Relaxed point defects in Cu2ZnGeTeS3 (Cm)

Each is one defect in a periodic cell, named by the atoms that it adds and removes. Nearby atoms may have rearranged, and its site needn't be the most stable one. Unless it was free, the lattice is the bulk crystal's, which may come from another functional.

Os in place of one Cu atom (Cu11Ge6OsS18Te6Zn6, charge +1), loosely relaxed in r2SCAN:
48
Lattice="3.9546 7.6567 5.4926 7.7231 3.8284 -5.4891 -7.8472 3.8284 -5.4937" pbc="T T T"
Zn 1.97 7.631 -8.348
S 3.863 7.688 -6.985
Te -0.128 7.637 -6.833
Cu -4.07 5.9 -5.464
Cu 3.922 5.964 -5.467
Cu 3.844 9.396 -5.469
Cu -0.054 9.797 -5.482
Cu 3.882 13.824 -5.482
Cu -0.083 5.5 -5.419
S 5.967 5.696 -4.423
S -2.073 5.658 -4.272
S 1.918 5.785 -4.295
S 1.886 9.515 -4.296
S -2.027 9.624 -4.339
S 5.773 9.675 -4.265
S 5.792 13.382 -4.264
S 1.892 13.477 -4.291
S -5.931 5.853 -4.128
Zn 2.052 3.806 -2.978
Zn -1.881 7.67 -2.993
Ge 1.828 7.655 -2.95
Zn 5.99 7.665 -3.009
Zn 1.986 11.498 -2.966
Ge -2.094 3.785 -2.923
Ge 5.733 3.833 -2.934
Ge 5.642 11.517 -2.899
S 3.914 3.779 -1.563
S 0.013 7.594 -1.589
S 7.798 7.684 -1.51
S 3.847 11.493 -1.532
Te 3.885 7.606 -1.44
Te -0.142 11.454 -1.414
Te 7.703 11.503 -1.388
Te -0.013 3.796 -1.284
Te -3.882 7.766 -1.31
Os 0.215 1.541 -0.106
Cu 3.894 5.465 -0.04
Cu -0.019 6.007 0.045
Cu -0.037 9.283 -0.048
Cu 7.796 9.372 0.029
Cu 3.878 9.751 -0.05
S 1.952 5.645 1.146
S 1.917 9.642 1.123
S 5.813 9.527 1.158
Zn 1.878 7.649 2.342
Ge 5.709 7.663 2.48
Ge 1.906 3.928 2.673
S 3.759 7.638 3.81

Os in place of one Cu atom (Cu11Ge6OsS18Te6Zn6, charge +3), loosely relaxed in r2SCAN:
48
Lattice="3.9546 7.6567 5.4926 7.7231 3.8284 -5.4891 -7.8472 3.8284 -5.4937" pbc="T T T"
Zn 1.93 7.564 -8.417
S 3.803 7.682 -7.004
Te -0.121 7.63 -6.832
Cu -3.994 5.877 -5.493
Cu 3.859 5.955 -5.516
Cu 3.842 9.376 -5.478
Cu -0.063 9.783 -5.479
Cu -0.061 5.473 -5.435
Cu 3.825 13.68 -5.446
S -2.038 5.642 -4.275
S 5.805 5.701 -4.339
S -5.939 5.784 -4.298
S 1.912 5.772 -4.286
S 1.89 9.484 -4.312
S -2.021 9.631 -4.319
S 5.782 9.68 -4.288
S 5.787 13.309 -4.283
S 1.87 13.426 -4.265
Zn 2.11 3.785 -3.006
Zn -1.86 7.671 -2.991
Zn 2.029 11.424 -2.965
Ge 5.71 3.747 -2.874
Ge -2.17 3.786 -2.94
Ge 1.846 7.651 -2.943
Zn 5.938 7.78 -2.946
Ge 5.671 11.496 -2.887
S 0.027 7.586 -1.585
S 3.9 3.777 -1.517
S 7.789 7.631 -1.549
S 3.875 11.465 -1.524
Te 3.881 7.633 -1.393
Te -3.932 7.702 -1.373
Te -0.054 11.407 -1.379
Te -0.041 3.869 -1.339
Te 7.713 11.436 -1.338
Os -0.015 1.717 -0.015
Cu 3.897 5.493 -0.031
Cu -0.025 9.245 -0.027
Cu 7.798 9.278 0.034
Cu 3.866 9.778 0.021
Cu 0.025 6.023 0.052
S 1.985 5.713 1.183
S 5.828 9.494 1.186
S 1.924 9.617 1.202
Zn 1.97 7.666 2.496
Ge 5.824 7.65 2.51
Ge 1.861 3.921 2.6
S 3.939 7.664 4.02

Os in place of one Cu atom (Cu11Ge6OsS18Te6Zn6, charge -1), loosely relaxed in r2SCAN:
48
Lattice="3.9546 7.6567 5.4926 7.7231 3.8284 -5.4891 -7.8472 3.8284 -5.4937" pbc="T T T"
Zn 1.955 7.672 -8.528
S 3.834 7.658 -7.098
Te -0.075 7.668 -6.92
Cu -0.023 5.534 -5.511
Cu -3.825 5.924 -5.508
Cu 3.946 5.981 -5.525
Cu 3.852 9.334 -5.527
Cu 3.846 13.689 -5.532
Cu -0.098 9.797 -5.437
S 5.929 5.679 -4.397
S -5.849 5.839 -4.378
S -1.934 5.674 -4.262
S 1.952 5.905 -4.34
S 1.909 9.516 -4.346
S 5.754 9.632 -4.264
S -1.984 9.666 -4.254
S 5.761 13.314 -4.319
S 1.876 13.454 -4.311
Zn -1.829 7.765 -3.106
Ge -2.055 3.801 -2.953
Ge 5.734 3.834 -2.967
Zn 2.07 3.983 -3.039
Zn 5.956 7.613 -2.972
Zn 1.991 11.479 -3.022
Ge 1.864 7.715 -2.922
Ge 5.612 11.484 -2.907
S 3.932 3.807 -1.596
S 0.025 7.592 -1.596
S 7.805 7.643 -1.529
S 3.829 11.462 -1.536
Te 3.897 7.577 -1.355
Te -3.864 7.666 -1.397
Te -0.005 11.405 -1.394
Te 7.659 11.455 -1.385
Te 0.032 3.849 -1.325
Os 0.242 1.521 -0.311
Cu -0.025 9.226 -0.018
Cu 3.913 9.741 0.008
Cu 4.021 5.402 0.062
Cu -0.03 6.03 0.064
Cu 7.754 9.294 0.066
S 1.959 5.578 1.096
S 1.925 9.606 1.153
S 5.817 9.633 1.281
Zn 1.798 7.566 2.308
Ge 1.898 3.818 2.588
Ge 5.586 8.55 3.327
S 3.598 7.444 3.762

Os in place of one Cu atom (Cu11Ge6OsS18Te6Zn6, charge -3), loosely relaxed in r2SCAN:
48
Lattice="3.9546 7.6567 5.4926 7.7231 3.8284 -5.4891 -7.8472 3.8284 -5.4937" pbc="T T T"
Zn 1.904 7.635 -8.511
S 3.809 7.674 -7.131
Te -0.122 7.639 -6.965
Cu 3.952 5.983 -5.58
Cu 0.01 5.546 -5.529
Cu 3.858 9.343 -5.545
Cu -0.102 9.756 -5.49
Cu -3.848 5.801 -5.405
Cu 3.773 13.678 -5.428
S 6.011 5.861 -4.617
S 1.908 9.505 -4.366
S -1.911 5.722 -4.317
S -5.859 5.755 -4.347
S 1.99 5.884 -4.348
S 5.76 9.649 -4.264
S -1.992 9.691 -4.287
S 5.764 13.288 -4.309
S 1.848 13.386 -4.26
Zn -1.854 7.785 -3.149
Ge -2.056 3.842 -2.973
Ge 5.535 3.932 -2.964
Zn 2.088 3.992 -2.985
Zn 6.008 7.59 -3.049
Ge 1.884 7.706 -2.951
Zn 2.006 11.455 -3.012
Ge 5.636 11.481 -2.89
S 0.031 7.607 -1.647
S 7.799 7.644 -1.532
S 3.849 11.437 -1.52
S 3.773 3.685 -1.4
Te 0.028 3.943 -1.372
Te 3.931 7.55 -1.4
Te -3.831 7.669 -1.406
Te 0.007 11.342 -1.392
Te 7.686 11.437 -1.371
Os 0.279 1.664 -0.309
Cu -0.018 9.171 0.002
Cu 3.918 9.7 0.012
Cu 3.98 5.415 0.066
Cu -0.032 6.081 0.058
Cu 7.758 9.274 0.08
S 1.934 5.616 1.13
S 1.929 9.586 1.156
S 5.821 9.64 1.293
Zn 1.895 7.587 2.377
Ge 1.917 3.793 2.583
Ge 5.621 8.611 3.386
S 3.665 7.442 3.806

Os in place of one Cu atom (Cu11Ge6OsS18Te6Zn6, charge -2, atomic moments summing to 0.7 μB), loosely relaxed in r2SCAN:
48
Lattice="3.9546 7.6567 5.4926 7.7231 3.8284 -5.4891 -7.8472 3.8284 -5.4937" pbc="T T T"
Zn 1.953 7.645 -8.523
S 3.839 7.65 -7.109
Te -0.085 7.664 -6.939
Cu -0.008 5.543 -5.525
Cu -3.85 5.895 -5.498
Cu 3.971 5.968 -5.541
Cu 3.86 9.324 -5.54
Cu -0.093 9.787 -5.457
Cu 3.817 13.69 -5.469
S 5.989 5.691 -4.481
S -5.838 5.775 -4.361
S 1.973 5.895 -4.353
S 1.916 9.525 -4.355
S -1.938 5.738 -4.317
S 5.763 9.616 -4.269
S -1.986 9.698 -4.267
S 5.769 13.291 -4.311
S 1.864 13.435 -4.294
Zn -1.846 7.786 -3.125
Ge -2.05 3.85 -2.984
Ge 5.694 3.86 -2.973
Zn 2.06 3.994 -3.005
Zn 5.989 7.578 -3.019
Zn 2.004 11.48 -3.011
Ge 1.867 7.713 -2.944
Ge 5.635 11.469 -2.904
S 0.03 7.602 -1.621
S 3.898 3.78 -1.55
S 7.812 7.642 -1.54
S 3.847 11.454 -1.53
Te -0.007 3.859 -1.36
Te 3.914 7.571 -1.385
Te -3.867 7.657 -1.4
Te 0 11.39 -1.406
Te 7.678 11.449 -1.389
Os 0.265 1.56 -0.298
Cu -0.037 6.023 0.039
Cu -0.015 9.212 -0.014
Cu 3.924 9.73 0.008
Cu 4.002 5.412 0.065
Cu 7.756 9.288 0.064
S 1.944 5.586 1.102
S 1.932 9.605 1.151
S 5.828 9.643 1.29
Zn 1.841 7.578 2.326
Ge 1.914 3.793 2.573
Ge 5.585 8.559 3.345
S 3.62 7.423 3.774

Os in place of one Cu atom (Cu11Ge6OsS18Te6Zn6, atomic moments summing to 0.7 μB), loosely relaxed in r2SCAN:
48
Lattice="3.9546 7.6567 5.4926 7.7231 3.8284 -5.4891 -7.8472 3.8284 -5.4937" pbc="T T T"
Zn 1.944 7.667 -8.507
S 3.793 7.716 -7.037
Te -0.1 7.618 -6.886
Cu -3.997 5.918 -5.476
Cu 3.834 6.035 -5.478
Cu 3.867 9.401 -5.482
Cu 0.001 9.764 -5.545
Cu 3.82 13.797 -5.517
Cu -0.065 5.489 -5.445
S -6.033 5.711 -4.451
S -1.958 9.557 -4.391
S -2.035 5.672 -4.279
S 1.884 5.78 -4.251
S 1.912 9.512 -4.299
S 5.792 9.663 -4.251
S 5.793 13.348 -4.318
S 1.909 13.522 -4.274
S 5.737 5.832 -4.205
Zn 2.005 3.763 -2.952
Zn -1.865 7.662 -2.974
Zn 2.05 11.504 -2.977
Ge -2.126 3.828 -2.917
Ge 5.662 3.882 -2.875
Ge 1.819 7.662 -2.927
Ge 5.715 11.527 -2.915
Zn 5.932 7.781 -2.847
S 0.011 7.578 -1.558
S 3.851 3.783 -1.508
S 7.823 7.682 -1.495
S 3.914 11.484 -1.546
Te -3.909 7.751 -1.351
Te -0.029 11.451 -1.42
Te 7.763 11.548 -1.383
Te -0.08 3.743 -1.294
Te 3.814 7.647 -1.339
Os -0.197 1.531 -0.068
Cu 3.893 5.467 0.015
Cu 0.009 5.943 0.038
Cu -0.004 9.295 -0.038
Cu 7.845 9.395 0.006
Cu 3.904 9.808 0.016
S 1.955 5.654 1.204
S 5.874 9.498 1.154
S 1.93 9.663 1.172
Ge 5.835 7.588 2.448
Zn 2.036 7.669 2.422
Ge 1.879 3.757 2.553
S 3.976 7.671 3.802

Os in place of one Cu atom (Cu11Ge6OsS18Te6Zn6, charge +2, atomic moments summing to 0.8 μB), loosely relaxed in r2SCAN:
48
Lattice="3.9546 7.6567 5.4926 7.7231 3.8284 -5.4891 -7.8472 3.8284 -5.4937" pbc="T T T"
Zn 1.948 7.595 -8.35
S 3.842 7.695 -6.989
Te -0.129 7.646 -6.816
Cu -4.043 5.904 -5.475
Cu 3.88 5.966 -5.494
Cu 3.837 9.394 -5.47
Cu -0.058 9.806 -5.476
Cu 3.86 13.776 -5.467
Cu -0.08 5.493 -5.43
S 5.872 5.688 -4.383
S -2.061 5.655 -4.276
S 1.909 5.788 -4.296
S 1.883 9.515 -4.297
S -2.029 9.627 -4.336
S 5.773 9.685 -4.279
S 5.788 13.36 -4.267
S 1.879 13.468 -4.291
S -5.916 5.819 -4.17
Zn 2.081 3.796 -3.016
Zn -1.873 7.674 -2.993
Ge 1.835 7.66 -2.951
Zn 5.946 7.714 -2.995
Zn 2 11.489 -2.967
Ge -2.144 3.789 -2.945
Ge 5.73 3.787 -2.898
Ge 5.646 11.513 -2.895
S 3.903 3.79 -1.553
S 0.02 7.596 -1.588
S 7.778 7.661 -1.538
S 3.854 11.487 -1.532
Te 3.874 7.627 -1.426
Te -0.108 11.449 -1.403
Te 7.69 11.481 -1.368
Te -0.03 3.85 -1.349
Te -3.918 7.736 -1.345
Os 0.098 1.645 -0.049
Cu 3.888 5.489 -0.044
Cu -0.001 6.02 0.044
Cu -0.041 9.276 -0.047
Cu 7.794 9.33 0.018
Cu 3.863 9.767 -0.027
S 1.965 5.696 1.164
S 5.816 9.512 1.151
S 1.913 9.634 1.152
Zn 1.912 7.674 2.427
Ge 5.759 7.663 2.47
Ge 1.867 3.943 2.636
S 3.852 7.663 3.891
